Relaxed structures: LuCuO2

Biaxial strain was applied to LuCuO2 in the (10-10) plane. Positive strain is tensile. Indices refer to the conventional cell of the ordered crystal (R-3m). The atoms and the rest of the lattice relaxed, so that the only stress is the imposed one.

LuCuO2 (R-3m), relaxed in MS0 (VASP):
{"group": "R-3m", "cell": {"a": 3.441, "c": 17.1}, "sites": [["Cu", "3b", 0, 0, 0.5], ["Lu", "3a", 0, 0, 0], ["O", "6c", 0, 0, 0.3933]]}

LuCuO2 (R-3m), relaxed in BLYP (SIESTA):
{"group": "R-3m", "cell": {"a": 3.507, "c": 17.469}, "sites": [["Cu", "3b", 0, 0, 0.5], ["Lu", "3a", 0, 0, 0], ["O", "6c", 0, 0, 0.3931]]}

LuCuO2 (R-3m), -1% biaxial strain in the (10-10) plane, relaxed in HSE06 (our DFT code):
{"group": "C2/m", "cell": {"a": 6.015, "b": 3.411, "c": 6.002, "beta": 109.62}, "sites": [["Cu", "2d", 0, 0.5, 0.5], ["Lu", "2a", 0, 0, 0], ["O", "4i", 0.1077, 0.5, 0.8202]]}

LuCuO2 (R-3m), -1% biaxial strain in the (10-10) plane, relaxed in PBEsol (our DFT code):
{"group": "C2/m", "cell": {"a": 5.969, "b": 3.382, "c": 5.947, "beta": 109.64}, "sites": [["Cu", "2d", 0, 0.5, 0.5], ["Lu", "2a", 0, 0, 0], ["O", "4i", 0.1081, 0.5, 0.8203]]}

LuCuO2 (R-3m), -1% biaxial strain in the (10-10) plane, relaxed in r2SCAN (our DFT code):
{"group": "C2/m", "cell": {"a": 5.986, "b": 3.392, "c": 5.98, "beta": 109.56}, "sites": [["Cu", "2d", 0, 0.5, 0.5], ["Lu", "2a", 0, 0, 0], ["O", "4i", 0.1079, 0.5, 0.8199]]}

LuCuO2 (R-3m), -1% biaxial strain in the (10-10) plane, relaxed in MS0 (VASP):
{"group": "C2/m", "cell": {"a": 6.012, "b": 3.406, "c": 6.001, "beta": 109.89}, "sites": [["Cu", "2d", 0, 0.5, 0.5], ["Lu", "2a", 0, 0, 0], ["O", "4i", 0.1074, 0.5, 0.8212]]}

LuCuO2 (R-3m), -1% biaxial strain in the (10-10) plane, relaxed in r2SCAN+D3(BJ)-ATM (our DFT code):
{"group": "C2/m", "cell": {"a": 5.968, "b": 3.382, "c": 5.973, "beta": 109.54}, "sites": [["Cu", "2d", 0, 0.5, 0.5], ["Lu", "2a", 0, 0, 0], ["O", "4i", 0.1078, 0.5, 0.8197]]}

LuCuO2 (R-3m), -1% biaxial strain in the (10-10) plane, relaxed in BLYP (SIESTA):
{"group": "C2/m", "cell": {"a": 6.122, "b": 3.472, "c": 6.121, "beta": 109.62}, "sites": [["Cu", "2d", 0, 0.5, 0.5], ["Lu", "2a", 0, 0, 0], ["O", "4i", 0.1079, 0.5, 0.8215]]}

LuCuO2 (R-3m), +1% biaxial strain in the (10-10) plane, relaxed in HSE06 (our DFT code):
{"group": "C2/m", "cell": {"a": 5.921, "b": 3.48, "c": 6.092, "beta": 108.78}, "sites": [["Cu", "2d", 0, 0.5, 0.5], ["Lu", "2a", 0, 0, 0], ["O", "4i", 0.1054, 0.5, 0.8186]]}

LuCuO2 (R-3m), +1% biaxial strain in the (10-10) plane, relaxed in PBEsol (our DFT code):
{"group": "C2/m", "cell": {"a": 5.866, "b": 3.45, "c": 6.036, "beta": 108.79}, "sites": [["Cu", "2d", 0, 0.5, 0.5], ["Lu", "2a", 0, 0, 0], ["O", "4i", 0.1049, 0.5, 0.8182]]}

LuCuO2 (R-3m), +1% biaxial strain in the (10-10) plane, relaxed in r2SCAN (our DFT code):
{"group": "C2/m", "cell": {"a": 5.886, "b": 3.461, "c": 6.07, "beta": 108.73}, "sites": [["Cu", "2d", 0, 0.5, 0.5], ["Lu", "2a", 0, 0, 0], ["O", "4i", 0.105, 0.5, 0.8181]]}

LuCuO2 (R-3m), +1% biaxial strain in the (10-10) plane, relaxed in MS0 (VASP):
{"group": "C2/m", "cell": {"a": 5.906, "b": 3.475, "c": 6.078, "beta": 108.72}, "sites": [["Cu", "2d", 0, 0.5, 0.5], ["Lu", "2a", 0, 0, 0], ["O", "4i", 0.1055, 0.5, 0.8192]]}

LuCuO2 (R-3m), +1% biaxial strain in the (10-10) plane, relaxed in r2SCAN+D3(BJ)-ATM (our DFT code):
{"group": "C2/m", "cell": {"a": 5.868, "b": 3.451, "c": 6.062, "beta": 108.67}, "sites": [["Cu", "2d", 0, 0.5, 0.5], ["Lu", "2a", 0, 0, 0], ["O", "4i", 0.105, 0.5, 0.8178]]}

LuCuO2 (R-3m), +1% biaxial strain in the (10-10) plane, relaxed in BLYP (SIESTA):
{"group": "C2/m", "cell": {"a": 6.028, "b": 3.542, "c": 6.214, "beta": 108.81}, "sites": [["Cu", "2d", 0, 0.5, 0.5], ["Lu", "2a", 0, 0, 0], ["O", "4i", 0.1057, 0.5, 0.8199]]}

LuCuO2 (R-3m), +2% biaxial strain in the (10-10) plane, relaxed in HSE06 (our DFT code):
{"group": "C2/m", "cell": {"a": 5.877, "b": 3.514, "c": 6.136, "beta": 108.32}, "sites": [["Cu", "2d", 0, 0.5, 0.5], ["Lu", "2a", 0, 0, 0], ["O", "4i", 0.1046, 0.5, 0.8179]]}

LuCuO2 (R-3m), +2% biaxial strain in the (10-10) plane, relaxed in PBEsol (our DFT code):
{"group": "C2/m", "cell": {"a": 5.817, "b": 3.485, "c": 6.078, "beta": 108.29}, "sites": [["Cu", "2d", 0, 0.5, 0.5], ["Lu", "2a", 0, 0, 0], ["O", "4i", 0.1038, 0.5, 0.8173]]}

LuCuO2 (R-3m), +2% biaxial strain in the (10-10) plane, relaxed in r2SCAN (our DFT code):
{"group": "C2/m", "cell": {"a": 5.838, "b": 3.495, "c": 6.113, "beta": 108.26}, "sites": [["Cu", "2d", 0, 0.5, 0.5], ["Lu", "2a", 0, 0, 0], ["O", "4i", 0.104, 0.5, 0.8173]]}

LuCuO2 (R-3m), +2% biaxial strain in the (10-10) plane, relaxed in LDA (VASP):
{"group": "C2/m", "cell": {"a": 5.759, "b": 3.453, "c": 6.039, "beta": 108.22}, "sites": [["Cu", "2d", 0, 0.5, 0.5], ["Lu", "2a", 0, 0, 0], ["O", "4i", 0.1032, 0.5, 0.8165]]}

LuCuO2 (R-3m), +2% biaxial strain in the (10-10) plane, relaxed in MS0 (VASP):
{"group": "C2/m", "cell": {"a": 5.85, "b": 3.51, "c": 6.117, "beta": 108.11}, "sites": [["Cu", "2d", 0, 0.5, 0.5], ["Lu", "2a", 0, 0, 0], ["O", "4i", 0.1046, 0.5, 0.8183]]}

LuCuO2 (R-3m), +2% biaxial strain in the (10-10) plane, relaxed in r2SCAN+D3(BJ)-ATM (our DFT code):
{"group": "C2/m", "cell": {"a": 5.819, "b": 3.485, "c": 6.105, "beta": 108.21}, "sites": [["Cu", "2d", 0, 0.5, 0.5], ["Lu", "2a", 0, 0, 0], ["O", "4i", 0.1038, 0.5, 0.817]]}

LuCuO2 (R-3m), +2% biaxial strain in the (10-10) plane, relaxed in BLYP (SIESTA):
{"group": "C2/m", "cell": {"a": 5.984, "b": 3.577, "c": 6.258, "beta": 108.34}, "sites": [["Cu", "2d", 0, 0.5, 0.5], ["Lu", "2a", 0, 0, 0], ["O", "4i", 0.105, 0.5, 0.8192]]}

LuCuO2 (R-3m), +2% biaxial strain in the (10-10) plane, other dimensions held, relaxed in HSE06 (our DFT code):
{"group": "C2/m", "cell": {"a": 5.967, "b": 3.514, "c": 6.155, "beta": 108.85}, "sites": [["Cu", "2d", 0, 0.5, 0.5], ["Lu", "2a", 0, 0, 0], ["O", "4i", 0.1051, 0.5, 0.8186]]}

LuCuO2 (R-3m), +2% biaxial strain in the (10-10) plane, other dimensions held, relaxed in PBEsol (our DFT code):
{"group": "C2/m", "cell": {"a": 5.917, "b": 3.485, "c": 6.099, "beta": 108.87}, "sites": [["Cu", "2d", 0, 0.5, 0.5], ["Lu", "2a", 0, 0, 0], ["O", "4i", 0.1047, 0.5, 0.8182]]}

LuCuO2 (R-3m), +2% biaxial strain in the (10-10) plane, other dimensions held, relaxed in r2SCAN (our DFT code):
{"group": "C2/m", "cell": {"a": 5.935, "b": 3.495, "c": 6.133, "beta": 108.82}, "sites": [["Cu", "2d", 0, 0.5, 0.5], ["Lu", "2a", 0, 0, 0], ["O", "4i", 0.1048, 0.5, 0.8181]]}

LuCuO2 (R-3m), +2% biaxial strain in the (10-10) plane, other dimensions held, relaxed in MS0 (VASP):
{"group": "C2/m", "cell": {"a": 5.96, "b": 3.51, "c": 6.144, "beta": 108.87}, "sites": [["Cu", "2d", 0, 0.5, 0.5], ["Lu", "2a", 0, 0, 0], ["O", "4i", 0.1053, 0.5, 0.8193]]}

LuCuO2 (R-3m), +2% biaxial strain in the (10-10) plane, other dimensions held, relaxed in r2SCAN+D3(BJ)-ATM (our DFT code):
{"group": "C2/m", "cell": {"a": 5.918, "b": 3.485, "c": 6.126, "beta": 108.78}, "sites": [["Cu", "2d", 0, 0.5, 0.5], ["Lu", "2a", 0, 0, 0], ["O", "4i", 0.1046, 0.5, 0.8179]]}

LuCuO2 (R-3m), +2% biaxial strain in the (10-10) plane, other dimensions held, relaxed in BLYP (SIESTA):
{"group": "C2/m", "cell": {"a": 6.074, "b": 3.577, "c": 6.276, "beta": 108.82}, "sites": [["Cu", "2d", 0, 0.5, 0.5], ["Lu", "2a", 0, 0, 0], ["O", "4i", 0.1057, 0.5, 0.82]]}
